Relaxed structures: I-42m Ag2BaGeS4(110) on R-3c Al2O3(0001)

2 cells of Ag2BaGeS4(110) on 4 of Al2O3(0001), with [001] along [10-10]; the film is strained by +2.8% and −1.4% in the plane and −0.3% along its normal. The learned potential PET-MAD placed the film on the substrate, for up to three pairs of terminations. DFT then relaxed up to 6 Å on each side of the interface, with the rest of the substrate held and the rest of the film rigid, and the same atoms of each slab alone.

The strained slab of I-42m Ag2BaGeS4(110) alone (20 Ag, 10 Ba, 10 Ge and 40 S atoms), relaxed in r2SCAN+rVV10:
80
Lattice="0 8.2256 0 -9.4981 0 0 0 0 38.4" pbc="T T F"
S -3.47 6.614 7.65
S -8.22 2.5 7.65
Ag -0.987 1.842 7.845
Ag -5.734 5.955 7.845
S -5.598 0.815 9.493
Ge -8.535 3.655 9.501
S -0.85 4.927 9.494
Ge -3.786 7.768 9.5
S -2.071 0.946 9.739
Ba -3.833 3.719 9.712
S -6.821 5.059 9.739
Ba -8.582 7.832 9.711
S -8.469 2.421 11.375
S -3.72 6.534 11.374
Ag -6.08 1.205 11.921
Ag -1.331 5.317 11.921
Ag -1.333 2.09 12.077
Ag -6.082 6.207 12.077
S -3.761 2.44 12.601
S -8.51 6.553 12.601
S -6.655 0.882 14.394
S -0.781 0.906 14.394
Ba -8.469 3.727 14.397
Ge -3.727 3.733 14.395
S -5.53 5.019 14.394
S -1.906 4.995 14.394
Ge -8.476 7.846 14.395
Ba -3.72 7.84 14.397
S -3.739 2.469 16.216
S -8.488 6.582 16.216
Ag -6.115 1.672 16.797
Ag -1.362 1.667 16.794
Ag -6.111 5.78 16.794
Ag -1.366 5.785 16.797
S -8.489 2.469 17.377
S -3.739 6.582 17.377
S -5.53 0.906 19.197
S -1.906 0.882 19.197
Ge -8.476 3.733 19.198
Ba -3.72 3.727 19.199
S -6.655 4.995 19.197
S -0.781 5.019 19.197
Ba -8.469 7.84 19.199
Ge -3.727 7.846 19.198
S -8.488 2.469 21.018
S -3.739 6.582 21.018
Ag -6.111 1.667 21.597
Ag -1.366 1.672 21.6
Ag -6.115 5.785 21.6
Ag -1.362 5.78 21.597
S -3.739 2.469 22.18
S -8.489 6.582 22.18
S -6.655 0.882 24
S -0.781 0.906 24
Ba -8.469 3.727 24.002
Ge -3.727 3.733 24
S -5.53 5.019 24
S -1.906 4.995 24
Ge -8.476 7.846 24
Ba -3.72 7.84 24.002
S -3.768 2.444 25.796
S -8.517 6.557 25.796
Ag -1.342 2.104 26.313
Ag -6.091 6.217 26.313
Ag -6.09 1.19 26.462
Ag -1.342 5.302 26.462
S -8.475 2.419 27.014
S -3.725 6.532 27.014
S -2.061 0.945 28.653
Ba -3.812 3.727 28.699
S -6.81 5.058 28.653
Ba -8.561 7.84 28.699
S -5.58 0.837 28.892
Ge -8.526 3.662 28.884
S -0.831 4.95 28.892
Ge -3.777 7.774 28.884
Ag -0.989 1.825 30.563
Ag -5.738 5.938 30.563
S -8.227 2.504 30.738
S -3.478 6.617 30.738
